Relaxed structures from a DFT study of these cases:
- (cyclopentadienyl)tris(dimethylamido)hafnium adsorbed on a full inhibitor layer of butylphosphonic acid (bound by BuPO3H2 → PC4H10O3* + ½ H2; 5.7 per nm²) on bare Ru(0001)
- the reaction [C4H10O3P]H* + HfCp(NMe2)3 → [C4H10O3P]Hf(C5H5)(NMe2)2* + HNMe2 (HfCp(NMe2)3 = (cyclopentadienyl)tris(dimethylamido)hafnium) at a full inhibitor layer of butylphosphonic acid (bound by BuPO3H2 → PC4H10O3* + ½ H2; 5.7 per nm²) on bare Ru(0001)
- the reaction HfCp(NMe2)3 → Hf(C5H5)(NMe2)2* + NMe2* (HfCp(NMe2)3 = (cyclopentadienyl)tris(dimethylamido)hafnium) at a full inhibitor layer of butylphosphonic acid (bound by BuPO3H2 → PC4H10O3* + ½ H2; 5.7 per nm²) on bare Ru(0001)
- the reaction HfCp(NMe2)3 → C11H22HfN3* + H* (by C-H scission; HfCp(NMe2)3 = (cyclopentadienyl)tris(dimethylamido)hafnium) at a full inhibitor layer of butylphosphonic acid (bound by BuPO3H2 → PC4H10O3* + ½ H2; 5.7 per nm²) on bare Ru(0001)
- (cyclopentadienyl)tris(dimethylamido)hafnium adsorbed on a full inhibitor layer of butylphosphonic acid (bound by BuPO3H2 → PC4H10O3* + ½ H2; 5.7 per nm²), less one molecule per cell, on bare Ru(0001)
- the reaction [C4H9O3P]H* + HfCp(NMe2)3 → [C4H9O3P]Hf(C5H5)(NMe2)2* + HNMe2 (HfCp(NMe2)3 = (cyclopentadienyl)tris(dimethylamido)hafnium) at a full inhibitor layer of butylphosphonic acid (bound by BuPO3H2 → PC4H10O3* + ½ H2; 5.7 per nm²), less one molecule per cell, on bare Ru(0001)
- the reaction HfCp(NMe2)3 → C11H22HfN3* + H* (by C-H scission; HfCp(NMe2)3 = (cyclopentadienyl)tris(dimethylamido)hafnium) at a full inhibitor layer of butylphosphonic acid (bound by BuPO3H2 → PC4H10O3* + ½ H2; 5.7 per nm²), less one molecule per cell, on bare Ru(0001)
- the reaction HfCp(NMe2)3 → Hf(C5H5)(NMe2)2* + NMe2* (HfCp(NMe2)3 = (cyclopentadienyl)tris(dimethylamido)hafnium) at a full inhibitor layer of butylphosphonic acid (bound by BuPO3H2 → PC4H10O3* + ½ H2; 5.7 per nm²), less one molecule per cell, on bare Ru(0001)

They can include metastable forms and reference structures, such as a clean host or a free molecule. Learned potentials proposed many of the starting structures, and made any amorphous part.

A slab (C43H103HfN3O24P8Ru100), relaxed in r2SCAN+rVV10 with the first 50 atoms held:
282
Lattice="13.485 0 0 -6.7425 11.6784 0 0 0 35" pbc="T T F"
Ru 0 1.557 6
Ru 2.697 1.557 6
Ru 5.394 1.557 6
Ru 8.091 1.557 6
Ru 10.788 1.557 6
Ru -1.349 3.893 6
Ru 1.348 3.893 6
Ru 4.045 3.893 6
Ru 6.742 3.893 6
Ru 9.439 3.893 6
Ru -2.697 6.229 6
Ru 0 6.229 6
Ru 2.697 6.229 6
Ru 5.394 6.229 6
Ru 8.091 6.229 6
Ru -4.046 8.564 6
Ru -1.349 8.564 6
Ru 1.348 8.564 6
Ru 4.045 8.564 6
Ru 6.742 8.564 6
Ru -5.394 10.9 6
Ru -2.697 10.9 6
Ru 0 10.9 6
Ru 2.697 10.9 6
Ru 5.394 10.9 6
Ru 1.348 0.779 8.126
Ru 4.045 0.779 8.126
Ru 6.742 0.779 8.126
Ru 9.439 0.779 8.126
Ru 12.136 0.779 8.126
Ru 0 3.114 8.126
Ru 2.697 3.114 8.126
Ru 5.394 3.114 8.126
Ru 8.091 3.114 8.126
Ru 10.788 3.114 8.126
Ru -1.349 5.45 8.126
Ru 1.348 5.45 8.126
Ru 4.045 5.45 8.126
Ru 6.742 5.45 8.126
Ru 9.439 5.45 8.126
Ru -2.697 7.786 8.126
Ru 0 7.786 8.126
Ru 2.697 7.786 8.126
Ru 5.394 7.786 8.126
Ru 8.091 7.786 8.126
Ru -4.046 10.121 8.126
Ru -1.349 10.121 8.126
Ru 1.348 10.121 8.126
Ru 4.045 10.121 8.126
Ru 6.742 10.121 8.126
Ru 5.404 1.554 10.248
Ru 10.778 1.552 10.239
Ru 0.001 6.227 10.238
Ru 0.002 1.562 10.25
Ru 2.699 1.56 10.255
Ru 8.098 1.558 10.263
Ru -1.354 3.893 10.254
Ru 1.343 3.898 10.259
Ru 4.045 3.89 10.259
Ru 6.747 3.896 10.263
Ru 9.435 3.9 10.255
Ru -2.703 6.226 10.255
Ru 2.697 6.225 10.262
Ru 5.397 6.23 10.252
Ru 8.092 6.234 10.25
Ru -4.054 8.564 10.263
Ru -1.35 8.563 10.254
Ru 1.351 8.56 10.278
Ru 4.046 8.569 10.256
Ru 6.743 8.565 10.263
Ru -5.397 10.901 10.265
Ru -2.693 10.897 10.254
Ru 0.021 10.887 10.273
Ru 2.696 10.887 10.282
Ru 5.393 10.899 10.264
Ru 1.361 0.795 12.295
Ru 4.066 0.787 12.272
Ru 6.754 0.763 12.283
Ru 9.437 0.77 12.306
Ru 12.119 0.816 12.26
Ru -0.031 3.12 12.293
Ru 2.679 3.115 12.285
Ru 5.394 3.107 12.281
Ru 8.115 3.134 12.302
Ru 10.773 3.152 12.268
Ru -1.391 5.433 12.267
Ru 4.054 5.445 12.299
Ru 9.47 5.439 12.273
Ru 1.323 5.467 12.294
Ru 6.754 5.459 12.304
Ru -2.722 7.765 12.291
Ru -0.036 7.75 12.284
Ru 2.742 7.771 12.293
Ru 5.396 7.79 12.255
Ru 8.076 7.789 12.318
Ru -4.044 10.134 12.291
Ru -1.326 10.121 12.283
Ru 4.072 10.111 12.326
Ru 6.737 10.124 12.313
Ru 1.372 10.062 12.362
O 11.988 0.921 14.315
O 9.285 0.723 14.439
O 4.089 0.794 14.364
O 5.368 3.138 14.402
O 8.216 3.065 14.432
O -0.068 3.188 14.434
O 1.17 5.437 14.449
O 6.636 5.36 14.444
O -0.382 7.583 14.365
O 8.073 7.966 14.429
O -1.23 10.042 14.37
O -3.985 10.254 14.437
O 1.546 0.728 14.484
O 6.8 0.913 14.515
O 2.482 3.315 14.547
O 3.253 7.704 14.515
O 4.285 10.163 14.517
H 3.171 4.06 14.62
O 4.108 5.288 14.598
O -2.771 8.021 14.568
H -3.445 8.763 14.631
H -6.089 11.35 14.631
H 6.006 1.486 14.67
O 1.548 9.528 14.672
O 6.686 10.563 14.672
H 3.546 6.768 14.754
P 2.885 0.041 14.887
P 8.194 1.635 14.93
P -1.315 8.638 14.911
P 1.078 4 14.953
P 5.441 4.556 14.957
P 5.26 11.237 14.96
H 5.552 8.557 15.1
H 1.13 6.669 15.464
P 2.249 8.497 15.484
H 7.565 5.723 15.643
P 7.484 7.773 15.774
O 5.902 7.937 15.774
O 1.449 7.324 16.157
O 7.798 6.367 16.387
H -0.983 1.936 16.52
C 2.972 0.036 16.689
C 8.153 1.687 16.724
C 1.135 4.046 16.747
C -1.263 8.75 16.713
H -5.598 9.867 16.72
H -1.056 10.902 16.729
C 5.151 11.573 16.731
H 3.205 2.18 16.812
H 8.853 3.72 16.806
C 5.572 4.361 16.75
H 10.839 0.115 16.922
H 6.637 4.211 16.948
H -0.236 5.718 16.88
H 4.12 8.996 16.854
C 3.048 9.17 16.949
H 2.892 10.246 16.878
H 0.309 0.88 17.014
H 7.115 1.879 17.017
H 5.083 3.41 16.974
H 2.101 4.513 16.976
H -4.293 8.732 17.032
C 8.106 8.853 17.043
H -3.201 10.833 16.994
H 8.403 0.691 17.104
H 10.11 2.542 17.063
H 1.188 3.016 17.109
H -0.727 7.876 17.084
H -2.297 8.651 17.063
H 0.419 10.06 17.066
H -4.787 11.556 17.052
C 12.732 1.091 17.175
H 4.629 1.276 17.273
C 9.064 2.767 17.301
H 5.203 6.445 17.258
C -0.655 10.039 17.269
H 5.4 10.669 17.293
C 3.535 1.287 17.351
C 0.02 4.821 17.449
H -0.891 4.215 17.485
H 3.935 5.349 17.747
C 5.025 5.452 17.671
C 2.559 8.64 18.296
H 2.822 7.583 18.394
C 7.548 8.569 18.439
H 1.469 8.683 18.36
H 6.55 9.012 18.53
C 12.494 1.467 18.637
H 7.422 7.494 18.585
H 2.005 1.41 18.842
C 3.1 1.358 18.811
H 11.446 1.758 18.765
C 8.885 2.925 18.804
H 1.423 5.739 18.777
C -0.922 10.168 18.766
H 6.138 0.632 18.905
H -0.4 2.36 18.869
H 9.405 5.023 18.91
C 0.459 5.222 18.856
H -2.006 10.194 18.931
H 7.82 3.093 19.01
H 6.709 5.611 18.987
H -0.652 7.067 19.034
H 3.431 3.479 19.098
H 10.766 3.927 19.129
C 5.644 5.362 19.063
H 3.371 0.42 19.312
H 9.147 1.988 19.312
H -0.568 9.267 19.28
H 2.976 10.496 19.306
H 0.813 11.349 19.315
C 9.709 4.074 19.362
H 5.606 4.33 19.416
H 4.252 9.307 19.439
H -4.808 10.162 19.358
C -0.277 11.392 19.397
H 0.367 0.009 19.506
H 0.647 4.319 19.452
H -4.069 8.579 19.491
C -5.031 9.105 19.543
C 3.162 9.424 19.454
H 5.417 11.194 19.542
C 12.829 0.371 19.641
C 3.685 2.53 19.577
H 4.775 2.457 19.617
H -1.518 5.662 19.635
C -0.533 6.125 19.571
H 4.997 7.309 19.758
C 4.947 6.263 20.068
H 3.89 5.992 20.15
H 9.619 4.156 20.448
H -0.526 11.472 20.458
H 3.321 2.567 20.605
H -0.205 6.359 20.586
H 12.739 0.737 20.667
C 2.611 8.984 20.803
H 2.749 7.91 20.947
C 7.842 8.935 20.925
H 1.54 9.194 20.869
H 6.907 9.496 21.01
H 7.016 3.055 21.092
H 5.386 6.183 21.064
H 7.61 7.885 21.121
H 9.513 0.354 21.201
H 7.991 1.209 21.464
H -1.493 4.089 21.473
H 7.812 5.556 21.542
H -2.905 6.217 21.452
H 3.103 9.5 21.629
H -4.97 9.283 21.711
C 8.791 0.674 21.971
C 6.993 3.557 22.046
C 7.405 4.885 22.283
H 1.624 11.433 22.403
C -2.996 6.049 22.536
C -1.71 4.041 22.55
H -1.684 2.988 22.842
H 11.269 0.451 22.876
N 10.491 4.643 22.873
H 9.574 6.535 22.876
N 9.425 1.492 22.98
H -2.149 6.568 23.01
H -0.889 4.554 23.074
C 6.557 3.004 23.275
H 6.195 1.998 23.425
C 10.493 0.73 23.607
Hf 9.033 3.414 23.599
C 7.227 5.16 23.659
H 3.368 11.47 24.038
H 7.463 6.087 24.162
C 6.698 3.997 24.273
H 10.967 1.299 24.408
H 6.459 3.887 25.32
N 9.631 3.29 25.544
H -2.442 4.83 25.611
H 8.298 1.688 25.835
C 10.551 4.124 26.282
C 8.98 2.326 26.407
H 11.329 3.52 26.775
H 9.712 1.664 26.894
H 10.044 4.698 27.073
H 8.397 2.81 27.206

A slab (C32H80O24P8Ru100), relaxed in r2SCAN+rVV10 with the first 50 atoms held:
244
Lattice="13.485 0 0 -6.7425 11.6784 0 0 0 30" pbc="T T F"
Ru 0 1.557 6
Ru 2.697 1.557 6
Ru 5.394 1.557 6
Ru 8.091 1.557 6
Ru 10.788 1.557 6
Ru -1.349 3.893 6
Ru 1.348 3.893 6
Ru 4.045 3.893 6
Ru 6.742 3.893 6
Ru 9.439 3.893 6
Ru -2.697 6.229 6
Ru 0 6.229 6
Ru 2.697 6.229 6
Ru 5.394 6.229 6
Ru 8.091 6.229 6
Ru -4.046 8.564 6
Ru -1.349 8.564 6
Ru 1.348 8.564 6
Ru 4.045 8.564 6
Ru 6.742 8.564 6
Ru -5.394 10.9 6
Ru -2.697 10.9 6
Ru 0 10.9 6
Ru 2.697 10.9 6
Ru 5.394 10.9 6
Ru 1.348 0.779 8.126
Ru 4.045 0.779 8.126
Ru 6.742 0.779 8.126
Ru 9.439 0.779 8.126
Ru 12.136 0.779 8.126
Ru 0 3.114 8.126
Ru 2.697 3.114 8.126
Ru 5.394 3.114 8.126
Ru 8.091 3.114 8.126
Ru 10.788 3.114 8.126
Ru -1.349 5.45 8.126
Ru 1.348 5.45 8.126
Ru 4.045 5.45 8.126
Ru 6.742 5.45 8.126
Ru 9.439 5.45 8.126
Ru -2.697 7.786 8.126
Ru 0 7.786 8.126
Ru 2.697 7.786 8.126
Ru 5.394 7.786 8.126
Ru 8.091 7.786 8.126
Ru -4.046 10.121 8.126
Ru -1.349 10.121 8.126
Ru 1.348 10.121 8.126
Ru 4.045 10.121 8.126
Ru 6.742 10.121 8.126
Ru 0.002 1.563 10.25
Ru 5.404 1.554 10.248
Ru 10.778 1.552 10.239
Ru 0.001 6.226 10.238
Ru 2.699 1.56 10.256
Ru 8.099 1.558 10.263
Ru -1.354 3.893 10.254
Ru 1.343 3.898 10.259
Ru 4.045 3.89 10.26
Ru 6.748 3.896 10.263
Ru 9.434 3.899 10.256
Ru -2.703 6.225 10.255
Ru 2.697 6.225 10.261
Ru 5.397 6.23 10.252
Ru 8.092 6.234 10.25
Ru -4.054 8.564 10.263
Ru -1.35 8.563 10.254
Ru 1.351 8.56 10.277
Ru 4.046 8.57 10.256
Ru 6.743 8.565 10.263
Ru -5.397 10.901 10.265
Ru -2.693 10.897 10.255
Ru 0.021 10.886 10.274
Ru 2.696 10.888 10.283
Ru 5.393 10.898 10.264
Ru 1.361 0.795 12.295
Ru 4.066 0.787 12.272
Ru 6.754 0.763 12.283
Ru 9.437 0.771 12.308
Ru 12.119 0.817 12.259
Ru -0.031 3.12 12.293
Ru 2.678 3.115 12.288
Ru 5.393 3.108 12.281
Ru 8.115 3.135 12.306
Ru 10.773 3.152 12.269
Ru -1.391 5.433 12.267
Ru 4.053 5.445 12.298
Ru 9.469 5.439 12.273
Ru 1.323 5.468 12.292
Ru 6.754 5.459 12.305
Ru -2.722 7.765 12.291
Ru -0.036 7.75 12.283
Ru 2.742 7.771 12.292
Ru 5.396 7.791 12.255
Ru 8.077 7.788 12.316
Ru -4.044 10.134 12.29
Ru -1.326 10.121 12.285
Ru 4.073 10.112 12.326
Ru 6.737 10.124 12.313
Ru 1.372 10.061 12.363
O 11.989 0.922 14.313
O 9.283 0.723 14.444
O 4.089 0.793 14.364
O 5.363 3.139 14.402
O 8.214 3.064 14.442
O -0.075 3.196 14.434
O 1.168 5.444 14.444
O 6.632 5.36 14.445
O -0.38 7.581 14.365
O 8.076 7.957 14.426
O -1.229 10.039 14.374
O -3.984 10.252 14.436
O 1.547 0.726 14.484
O 6.797 0.912 14.508
O 3.253 7.704 14.512
O 4.287 10.166 14.518
O 2.473 3.32 14.565
H 3.163 4.063 14.63
O 4.105 5.292 14.593
O -2.769 8.02 14.57
H -3.442 8.763 14.631
H -6.085 11.352 14.629
H 6.002 1.483 14.666
O 1.547 9.526 14.666
O 6.688 10.564 14.668
H 3.545 6.768 14.75
P 2.886 0.038 14.887
P 8.189 1.633 14.934
P -1.313 8.634 14.913
P 1.069 4.011 14.957
P 5.436 4.558 14.955
P 5.264 11.239 14.958
H 5.563 8.556 15.101
H 1.131 6.672 15.469
P 2.252 8.499 15.48
H 7.566 5.716 15.645
P 7.492 7.767 15.773
O 5.91 7.937 15.777
O 1.455 7.327 16.161
O 7.802 6.36 16.387
H -0.986 1.947 16.507
C 2.974 0.036 16.689
C 8.123 1.661 16.729
C 5.558 4.362 16.748
C -1.254 8.737 16.716
H -5.593 9.863 16.713
H -1.064 10.89 16.749
C 5.162 11.581 16.729
H 3.193 2.182 16.805
C 1.098 4.084 16.751
H -0.381 5.674 16.804
H 4.13 9.014 16.833
H 10.85 0.12 16.926
H 8.797 3.698 16.87
H 6.622 4.195 16.945
C 3.058 9.184 16.935
H 2.898 10.259 16.852
H 0.317 0.902 16.991
H 7.076 1.835 17.004
H 5.059 3.415 16.968
H 2.043 4.59 16.987
H -4.274 8.739 17.003
C 8.124 8.85 17.032
H -3.197 10.837 16.996
H 8.374 0.66 17.094
H 10.06 2.53 17.139
H 1.182 3.064 17.134
H -0.708 7.866 17.082
H -2.285 8.631 17.072
H 0.422 10.057 17.055
H -4.785 11.555 17.053
C 12.74 1.106 17.162
C 3.535 1.292 17.342
H 4.628 1.288 17.252
H 5.193 6.448 17.254
C -0.649 10.025 17.275
H 5.42 10.681 17.294
C 9.004 2.738 17.352
C -0.059 4.831 17.422
H -0.928 4.171 17.508
C 5.028 5.456 17.676
H 3.941 5.349 17.78
C 2.584 8.673 18.294
H 2.861 7.621 18.41
C 7.593 8.563 18.437
H 1.493 8.706 18.364
H 6.577 8.963 18.531
C 12.515 1.484 18.626
H 1.227 6.019 18.636
H 7.516 7.485 18.597
C 3.117 1.363 18.807
H 11.467 1.777 18.759
C 0.381 5.342 18.793
C -0.893 10.137 18.776
H 6.138 0.602 18.928
H 2.022 1.409 18.851
H -0.377 2.377 18.853
C 8.778 2.864 18.853
H 6.753 5.608 18.931
H 7.706 3.003 19.039
H 9.293 4.963 18.961
C 5.69 5.372 19.048
H -1.156 6.861 18.986
H -1.975 10.153 18.957
H 3.442 3.487 19.078
H 3.005 10.556 19.248
H 3.4 0.429 19.307
H 10.632 3.872 19.298
H -0.526 9.231 19.273
H -4.83 10.217 19.323
H 0.837 11.337 19.288
H 9.051 1.925 19.351
C 9.562 4.022 19.449
H 5.654 4.342 19.409
H 0.768 4.501 19.384
H 4.277 9.368 19.419
C 3.187 9.489 19.43
C -0.249 11.363 19.404
H 0.396 0.034 19.487
H -4.017 8.673 19.469
C -5.001 9.154 19.523
H 5.452 11.207 19.523
C 12.857 0.388 19.626
C 3.704 2.542 19.56
H 4.794 2.473 19.591
C -0.706 6.063 19.579
H 5.075 7.33 19.748
H -1.507 5.385 19.872
C 5.048 6.289 20.076
H 4 6.018 20.229
H 9.386 4.13 20.522
H -0.301 6.512 20.488
H -0.469 11.434 20.471
H 3.346 2.582 20.591
H 12.768 0.747 20.654
C 2.636 9.096 20.792
H 1.557 9.267 20.836
C 7.893 8.972 20.914
H 5.552 6.231 21.043
H 2.812 8.037 20.994
H 6.919 9.463 20.99
H 7.745 7.912 21.136
H 3.099 9.672 21.596
H -4.944 9.389 21.686

A slab (C32H80O24P8Ru100), relaxed in r2SCAN+rVV10 with the first 50 atoms held:
244
Lattice="13.485 0 0 -6.7425 11.6784 0 0 0 30" pbc="T T F"
Ru 0 1.557 6
Ru 2.697 1.557 6
Ru 5.394 1.557 6
Ru 8.091 1.557 6
Ru 10.788 1.557 6
Ru -1.349 3.893 6
Ru 1.348 3.893 6
Ru 4.045 3.893 6
Ru 6.742 3.893 6
Ru 9.439 3.893 6
Ru -2.697 6.229 6
Ru 0 6.229 6
Ru 2.697 6.229 6
Ru 5.394 6.229 6
Ru 8.091 6.229 6
Ru -4.046 8.564 6
Ru -1.349 8.564 6
Ru 1.348 8.564 6
Ru 4.045 8.564 6
Ru 6.742 8.564 6
Ru -5.394 10.9 6
Ru -2.697 10.9 6
Ru 0 10.9 6
Ru 2.697 10.9 6
Ru 5.394 10.9 6
Ru 1.348 0.779 8.126
Ru 4.045 0.779 8.126
Ru 6.742 0.779 8.126
Ru 9.439 0.779 8.126
Ru 12.136 0.779 8.126
Ru 0 3.114 8.126
Ru 2.697 3.114 8.126
Ru 5.394 3.114 8.126
Ru 8.091 3.114 8.126
Ru 10.788 3.114 8.126
Ru -1.349 5.45 8.126
Ru 1.348 5.45 8.126
Ru 4.045 5.45 8.126
Ru 6.742 5.45 8.126
Ru 9.439 5.45 8.126
Ru -2.697 7.786 8.126
Ru 0 7.786 8.126
Ru 2.697 7.786 8.126
Ru 5.394 7.786 8.126
Ru 8.091 7.786 8.126
Ru -4.046 10.121 8.126
Ru -1.349 10.121 8.126
Ru 1.348 10.121 8.126
Ru 4.045 10.121 8.126
Ru 6.742 10.121 8.126
Ru 5.386 1.561 10.244
Ru 8.089 6.238 10.229
Ru -4.046 8.561 10.242
Ru 4.043 8.557 10.247
Ru 6.744 8.566 10.246
Ru -2.687 10.899 10.246
Ru 0.002 1.554 10.268
Ru 2.689 1.553 10.259
Ru 8.095 1.56 10.262
Ru 10.786 1.556 10.275
Ru -1.348 3.893 10.274
Ru 1.345 3.898 10.27
Ru 4.041 3.9 10.264
Ru 6.749 3.889 10.26
Ru 9.438 3.885 10.265
Ru -2.684 6.233 10.256
Ru 0 6.223 10.274
Ru 2.692 6.228 10.267
Ru 5.387 6.228 10.257
Ru -1.341 8.57 10.259
Ru 1.352 8.563 10.258
Ru -5.403 10.904 10.265
Ru 0.005 10.896 10.253
Ru 2.702 10.901 10.263
Ru 5.395 10.896 10.264
Ru 9.423 5.479 12.243
Ru 1.37 0.767 12.333
Ru 4.053 0.782 12.251
Ru 6.713 0.782 12.267
Ru 9.418 0.751 12.309
Ru 12.129 0.77 12.304
Ru -0.004 3.1 12.299
Ru 2.704 3.099 12.296
Ru 5.383 3.116 12.29
Ru 8.102 3.1 12.316
Ru 10.786 3.113 12.315
Ru -1.369 5.456 12.323
Ru 1.345 5.475 12.333
Ru 4.057 5.478 12.324
Ru 6.758 5.478 12.271
Ru -2.696 7.799 12.289
Ru 0.023 7.781 12.305
Ru 2.709 7.788 12.276
Ru 5.399 7.776 12.269
Ru 8.076 7.789 12.252
Ru -4.03 10.129 12.263
Ru 1.372 10.106 12.281
Ru 4.03 10.078 12.299
Ru 6.754 10.08 12.319
Ru -1.31 10.151 12.313
O -3.82 10.21 14.328
O 9.089 0.481 14.429
O 12.082 0.621 14.356
O 0.07 3.095 14.376
O 6.818 5.401 14.407
O 9.311 5.557 14.39
O -0.032 7.774 14.402
O 4.097 10.059 14.399
O 1.613 0.679 14.485
O 6.583 1.001 14.456
O 5.454 3.197 14.49
O 2.624 3.298 14.525
O 4.248 5.345 14.502
O 1.268 5.385 14.515
O -1.631 5.53 14.5
O -2.554 8.086 14.505
O 6.575 10.037 14.47
O -1.062 10.118 14.478
H 6.033 1.872 14.562
H 3.286 4.065 14.592
H 8.327 5.357 14.622
H -3.188 8.885 14.576
O 8.227 2.854 14.694
H 9.561 3.076 14.773
O 10.585 3.394 14.761
P 1.184 3.928 14.947
P 5.562 4.676 14.934
P 5.324 10.868 14.875
P 8.032 1.358 15.03
P -1.091 8.685 14.968
P 10.616 4.932 15.068
H 4.027 8.75 15.234
P -4.37 11.305 15.255
H 3.993 1.246 15.686
H 7.558 10.062 15.693
H 1.589 6.499 15.785
O 3.909 8.02 15.926
O 1.778 9.413 16.103
C 3.689 0.352 16.244
H -2.215 11.333 16.168
O -5.23 10.485 16.294
H -4.139 7.175 16.444
H 11.111 1.201 16.502
C 1.171 3.742 16.724
C 5.752 4.768 16.711
O 1.808 6.87 16.683
P 2.538 8.274 16.658
C 5.349 10.984 16.672
C 7.823 1.091 16.797
C 10.351 5.298 16.816
H 8.255 5.854 16.77
C -1.226 8.494 16.77
H 1.242 2.662 16.89
H 6.667 4.208 16.926
H 5.961 5.82 16.931
H 6.39 11.198 16.916
H 8.183 0.07 16.969
H 6.74 1.062 16.966
H -0.708 7.548 16.965
H -2.291 8.318 16.961
H 2.083 4.201 17.104
H -0.219 5.332 17.071
C 9.211 6.29 17.073
H 5.129 9.997 17.09
H 4.193 3.34 17.157
H -0.92 3.718 17.206
H -2.2 5.712 17.19
C 11.231 0.421 17.259
C -0.037 4.32 17.443
H 10.183 4.361 17.354
H 10.233 0.036 17.488
H 9.517 2.231 17.517
H 3.803 5.013 17.54
H 0.32 9.798 17.495
H 7.995 3.082 17.604
C 4.603 4.267 17.57
H -1.285 10.478 17.635
C 3.405 0.742 17.706
H 2.686 1.566 17.731
C 8.458 2.101 17.747
C -0.712 9.554 17.739
H 4.341 1.162 18.101
H 8.231 8.642 18.125
H -0.624 1.414 18.229
C 2.907 8.535 18.404
H -4.807 10.996 18.385
C 11.873 1.026 18.507
C 9.128 6.712 18.534
H 4.746 7.417 18.531
H 7.062 7.373 18.482
H 3.334 9.543 18.453
H -3.163 10.457 18.595
C -3.813 11.334 18.671
H 11.29 1.893 18.84
C 8.047 7.765 18.75
C 0.189 4.372 18.949
H -3.386 7.108 18.85
H 1.942 8.589 18.919
H 5.776 3.212 19.02
C 5.048 4.033 19.009
H 1.069 4.996 19.139
H 3.34 6.562 19.142
C 3.823 7.543 19.11
C 8.294 1.677 19.202
H 8.94 5.833 19.163
C -0.813 9.066 19.18
H 0.439 3.368 19.315
H -0.235 8.139 19.283
H 8.884 0.77 19.376
H 7.25 1.39 19.374
H 5.586 4.919 19.365
H -1.229 5.947 19.409
H -1.851 8.796 19.415
H 5.895 10.867 19.38
H -1.898 4.322 19.545
H 3.316 2.868 19.584
C 12.022 0.047 19.664
C -1.002 4.923 19.719
H 8.004 8.093 19.791
H 9.729 3.08 20.031
C 3.898 3.714 19.95
H 3.217 4.562 20.04
H 0.731 10.352 19.994
H 4.304 11.345 19.982
C 2.889 0.151 20.111
H 8.059 3.646 20.07
H -0.893 11.027 20.091
H 2.159 0.956 20.226
C 8.694 2.764 20.187
C -0.318 10.102 20.178
H 3.857 0.539 20.439
H 12.492 0.518 20.53
C 4.161 8.002 20.526
H 4.661 8.974 20.469
H -0.815 4.938 20.794
H 5.983 6.852 20.779
H -4.141 11.027 20.794
H 4.254 3.464 20.953
H 3.228 8.174 21.075
H 8.605 2.424 21.221
H -0.405 9.749 21.208
C 5.037 7.025 21.298
H 4.542 6.059 21.418
H 5.271 7.404 22.295
